Relaxed point defects in BiSe2Li7 (Ibam)

Each is one defect in a periodic cell, named by the atoms that it adds and removes. Nearby atoms may have rearranged, and its site needn't be the most stable one. Unless it was free, the lattice is the bulk crystal's, which may come from another functional.

One Se vacancy (Bi8Li56Se15), relaxed in r2SCAN:
79
Lattice="9.4047 6.3191 3.1064 18.8094 0 6.2127 0 0 -12.4255" pbc="T T T"
Se 4.704 1.567 -9.326
Bi 7.787 4.676 -9.324
Li 9.384 2.873 -7.769
Li 6.166 2.996 -7.775
Li 12.862 6.226 -7.795
Li 12.544 2.916 -7.744
Se 7.791 1.481 -6.212
Li 17.236 1.538 -6.227
Se 14.096 1.577 -6.215
Bi 11.01 4.67 -6.225
Li 7.866 4.832 -6.213
Se 17.194 4.827 -6.215
Li 12.506 0 -4.664
Li 15.417 0.004 -4.661
Li 18.789 0.02 -4.664
Li 9.406 2.881 -4.661
Li 12.633 3.001 -4.667
Li 15.56 3.324 -4.658
Li 22.053 3.299 -4.67
Li 18.828 3.419 -4.663
Li 12.793 6.311 -4.664
Li 15.709 6.313 -4.657
Li 18.797 6.3 -4.657
Li 21.907 6.288 -4.662
Li 6.172 2.999 -4.649
Se 11.019 1.481 -3.108
Li 20.38 1.466 -3.131
Se 4.706 1.573 -3.101
Bi 17.191 1.66 -3.109
Bi 7.801 4.68 -3.103
Se 14.1 4.742 -3.107
Li 10.916 4.846 -3.102
Se 20.428 4.823 -3.107
Li 12.512 0.003 -1.551
Li 18.801 0.022 -1.556
Li 6.391 0.095 -1.596
Li 9.422 2.888 -1.556
Li 6.158 3.024 -1.562
Li 15.564 3.325 -1.556
Li 18.82 3.431 -1.56
Li 12.8 6.314 -1.552
Li 15.711 6.317 -1.557
Li 18.81 6.315 -1.553
Li 15.422 0.006 -1.55
Li 12.636 3.005 -1.548
Li 22.051 3.317 -1.546
Se 7.819 1.517 -0.003
Li 17.261 1.538 0.013
Se 14.096 1.58 0.001
Bi 20.424 1.648 0.004
Bi 11.015 4.683 0.011
Se 23.525 4.738 0
Li 7.876 4.803 -0.002
Se 17.2 4.842 0.001
Li 12.547 2.922 1.531
Li 22.054 3.321 1.544
Li 15.422 0.016 1.556
Li 18.791 0.035 1.568
Li 6.387 0.088 1.591
Li 9.399 2.88 1.559
Li 6.153 3.02 1.557
Li 15.494 3.396 1.583
Li 18.808 3.433 1.564
Li 12.873 6.226 1.585
Li 18.834 6.317 1.552
Se 10.989 1.442 3.107
Li 20.407 1.471 3.131
Bi 17.15 1.697 3.107
Li 10.876 4.84 3.101
Se 20.431 4.826 3.106
Li 18.778 0.033 4.649
Li 15.488 3.394 4.628
Li 15.416 0.013 4.652
Li 22.056 3.302 4.67
Li 18.816 3.421 4.655
Li 18.82 6.302 4.655
Li 21.912 6.293 4.661
Bi 20.453 1.611 6.208
Se 23.517 4.736 6.211
